Relaxed point defects in InN (P63mc)

Each is one defect in a periodic cell, named by the atoms that it adds and removes. Nearby atoms may have rearranged, and its site needn't be the most stable one. Unless it was free, the lattice is the bulk crystal's, which may come from another functional.

In in place of one N atom (In37N35, charge +4), loosely relaxed in r2SCAN+rVV10:
72
Lattice="10.6131 0 0 5.3065 9.1912 0 0 0 11.4108" pbc="T T T"
In 5.367 5.142 0.003
In 8.873 5.093 0.031
In 14.141 8.138 0.002
In 7.079 8.203 0.034
In 10.602 8.162 0.02
In 11.649 2.625 1.279
N 3.392 2.064 2.132
N 12.332 4.969 2.132
N 7.067 2.051 2.164
N 5.286 5.094 2.156
N 8.81 5.113 2.183
N 7.071 8.134 2.191
N 10.598 8.157 2.174
N 14.155 8.156 2.167
In 5.284 1.007 2.828
In 12.36 7.129 2.834
In 8.749 0.966 2.897
In 3.57 4.104 2.927
In 7.043 4.104 2.87
In 5.308 7.112 2.869
In 8.841 7.138 2.891
In 1.967 0.767 3.175
In 10.491 4.369 3.166
N 5.268 1.022 4.971
N 8.854 1.029 5.04
N 7.084 4.118 5.013
N 5.335 7.143 5.012
N 12.361 7.122 4.977
N 8.842 7.151 5.047
N 3.547 4.095 5.059
N 1.769 1.016 5.234
N 10.607 4.092 5.23
In 7.025 2.079 5.626
In 14.154 8.114 5.626
In 5.323 5.119 5.737
In 10.615 8.177 5.699
In 10.586 2.031 5.834
In 3.586 2.081 5.78
In 8.787 5.143 5.81
In 12.432 5.135 5.779
In 7.074 8.101 5.81
N 6.982 2.088 7.774
N 14.144 8.066 7.773
N 3.555 2.074 7.928
N 5.334 5.123 7.889
N 12.416 5.109 7.927
N 10.603 8.165 7.861
N 8.833 5.119 7.96
N 7.08 8.152 7.957
N 10.555 2.009 8.086
In 8.606 0.884 8.315
In 1.862 0.989 8.512
In 10.633 4.183 8.518
In 5.306 1.001 8.553
In 3.587 4.116 8.576
In 7.065 4.075 8.587
In 5.292 7.147 8.589
In 8.858 7.158 8.627
In 12.364 7.161 8.553
In 10.341 1.887 10.393
N 8.585 0.87 10.522
N 5.312 0.99 10.717
N 3.593 4.117 10.738
N 7.117 4.077 10.745
N 5.322 7.19 10.747
N 12.359 7.165 10.716
N 8.836 7.144 10.783
N 1.702 1.14 10.854
N 10.681 3.967 10.858
In 3.646 2.076 11.325
In 12.464 5.181 11.334
In 7.044 2.052 11.409

In in place of one N atom (In37N35, charge -2), loosely relaxed in r2SCAN+rVV10:
72
Lattice="10.6131 0 0 5.3065 9.1912 0 0 0 11.4108" pbc="T T T"
In 3.486 2.034 0.035
In 7.109 2.02 0.03
In 5.322 5.12 0.028
In 8.888 5.093 0.026
In 12.346 5.091 0.014
In 7.06 8.245 0.04
In 10.607 8.174 0.002
In 14.146 8.231 0.025
In 10.614 1.989 1.751
N 3.607 2.042 2.196
N 7.036 2.017 2.2
N 5.359 5.113 2.176
N 8.888 5.109 2.196
N 12.462 5.173 2.171
N 14.101 8.062 2.18
N 7.101 8.185 2.206
N 10.593 8.16 2.162
In 3.579 4.092 2.83
In 7.117 4.065 2.829
In 8.838 7.139 2.84
In 5.317 7.162 2.836
In 5.309 0.991 2.853
In 12.343 7.153 2.853
In 8.698 0.862 3.019
In 10.719 4.254 3.007
In 1.949 0.977 3.125
N 5.309 0.994 5.017
N 3.577 4.093 5.001
N 7.074 4.091 4.992
N 5.319 7.127 5.005
N 8.869 7.163 5.006
N 12.358 7.158 5.013
N 8.804 0.984 5.206
N 10.631 4.124 5.183
N 1.843 0.99 5.286
In 10.617 2.032 5.723
In 7.027 2.076 5.7
In 5.33 5.106 5.735
In 8.802 5.137 5.687
In 12.464 5.136 5.706
In 7.085 8.088 5.746
In 14.159 8.087 5.713
In 3.624 2.091 5.761
In 10.614 8.169 5.76
N 6.996 2.088 7.834
N 12.466 5.143 7.837
N 8.764 5.154 7.823
N 14.151 8.08 7.847
N 3.594 2.086 7.894
N 5.314 5.109 7.901
N 7.068 8.104 7.884
N 10.609 8.171 7.922
N 10.595 2.052 7.985
In 8.72 0.95 8.343
In 10.611 4.228 8.319
In 1.852 0.973 8.402
In 5.307 1.026 8.633
In 3.553 4.098 8.625
In 7.074 4.086 8.607
In 5.301 7.14 8.623
In 8.835 7.143 8.632
In 12.38 7.141 8.622
N 10.609 4.293 10.443
N 8.693 0.951 10.468
N 1.818 1.007 10.56
In 10.532 2.125 10.595
N 5.287 1.039 10.778
N 3.539 4.092 10.777
N 7.091 4.08 10.764
N 5.303 7.172 10.775
N 8.813 7.161 10.779
N 12.387 7.154 10.763

In in place of one N atom (In37N35, charge +3, atomic moments summing to 0.7 μB), loosely relaxed in r2SCAN+rVV10:
72
Lattice="10.6131 0 0 5.3065 9.1912 0 0 0 11.4108" pbc="T T T"
In 3.53 2.022 0.016
In 7.113 2.022 0.019
In 8.829 5.119 0.022
In 12.397 5.109 0.013
In 10.613 8.175 0.013
In 10.546 0.793 1.297
N 7.017 8.225 2.148
N 14.211 8.266 2.149
N 3.553 2.05 2.18
N 7.037 2.055 2.179
N 5.295 5.111 2.151
N 8.837 5.082 2.177
N 12.367 5.075 2.174
N 10.612 8.168 2.164
In 8.855 7.134 2.837
In 12.364 7.136 2.835
In 5.295 1.002 2.876
In 3.552 4.092 2.863
In 7.043 4.099 2.864
In 10.591 4.073 2.892
In 5.305 7.097 2.915
In 2.043 0.958 3.127
In 8.517 0.987 3.192
N 5.319 1.019 5.031
N 3.56 4.067 5.007
N 7.06 4.063 5.012
N 8.847 7.173 4.983
N 12.4 7.174 4.979
N 10.615 4.067 5.061
N 5.309 7.125 5.051
N 1.777 1.015 5.202
N 8.838 1.013 5.25
In 8.806 5.126 5.63
In 12.425 5.123 5.628
In 5.31 5.081 5.737
In 10.622 8.166 5.702
In 3.599 2.072 5.778
In 7.02 2.082 5.813
In 10.622 2.067 5.836
In 7.08 8.103 5.752
In 14.161 8.099 5.777
N 8.76 5.141 7.782
N 12.45 5.135 7.78
N 3.566 2.031 7.92
N 5.303 5.057 7.89
N 7.061 8.109 7.897
N 14.163 8.114 7.926
N 10.612 8.161 7.865
N 7.063 2.032 7.957
N 10.621 2.078 8.084
In 10.602 4.313 8.329
In 1.864 0.927 8.491
In 8.779 0.938 8.513
In 5.308 0.989 8.617
In 3.526 4.076 8.578
In 7.076 4.083 8.592
In 5.311 7.079 8.576
In 8.856 7.135 8.551
In 12.361 7.13 8.552
In 10.664 2.299 10.419
N 10.607 4.341 10.538
N 3.516 4.054 10.738
N 7.103 4.055 10.75
N 5.317 7.093 10.738
N 8.873 7.144 10.712
N 12.353 7.138 10.715
N 1.72 0.995 10.761
N 5.323 1.024 10.771
N 8.966 1 10.824
In 14.118 8.045 11.331
In 5.309 5.043 11.409
In 7.115 8.075 11.355

In in place of one N atom (In37N35, charge -1, atomic moments summing to 0.7 μB), loosely relaxed in r2SCAN+rVV10:
72
Lattice="10.6131 0 0 5.3065 9.1912 0 0 0 11.4108" pbc="T T T"
In 3.497 2.028 0.025
In 7.118 2.027 0.018
In 5.314 5.116 0.023
In 8.884 5.101 0.01
In 12.348 5.099 0.005
In 7.069 8.236 0.027
In 10.614 8.176 0.001
In 14.161 8.231 0.011
In 10.613 1.998 1.741
N 3.562 2.019 2.2
N 7.051 2.021 2.196
N 5.314 5.094 2.173
N 8.838 5.137 2.176
N 12.402 5.134 2.179
N 7.104 8.131 2.188
N 14.128 8.115 2.181
N 10.615 8.165 2.161
In 3.545 4.074 2.835
In 7.089 4.079 2.83
In 5.319 7.14 2.839
In 12.363 7.147 2.843
In 8.856 7.15 2.844
In 5.302 0.996 2.851
In 10.616 4.28 3.022
In 1.92 0.897 3.106
In 8.66 0.875 3.086
N 5.32 0.999 5.01
N 3.568 4.09 4.997
N 7.069 4.093 4.991
N 5.32 7.125 5.005
N 8.878 7.165 5.007
N 12.373 7.164 5.001
N 8.811 0.992 5.233
N 10.626 4.126 5.183
N 1.839 0.986 5.261
In 10.63 2.037 5.739
In 3.62 2.084 5.744
In 7.022 2.087 5.723
In 5.319 5.102 5.735
In 8.791 5.143 5.698
In 12.461 5.142 5.702
In 7.088 8.084 5.747
In 14.166 8.085 5.733
In 10.627 8.171 5.755
N 12.467 5.149 7.833
N 8.762 5.154 7.829
N 3.603 2.083 7.878
N 7.008 2.085 7.853
N 5.309 5.104 7.899
N 7.071 8.098 7.88
N 14.157 8.092 7.864
N 10.618 8.173 7.917
N 10.61 2.056 7.997
In 10.612 4.24 8.317
In 1.869 0.964 8.392
In 8.734 0.958 8.369
In 5.31 1.025 8.631
In 3.548 4.092 8.618
In 7.07 4.09 8.61
In 5.307 7.133 8.621
In 8.844 7.147 8.626
In 12.386 7.144 8.624
N 10.614 4.301 10.445
N 1.846 0.993 10.543
N 8.739 0.974 10.509
In 10.589 2.138 10.577
N 5.303 1.042 10.78
N 3.533 4.086 10.775
N 7.088 4.084 10.767
N 5.309 7.167 10.773
N 8.826 7.167 10.771
N 12.4 7.162 10.771
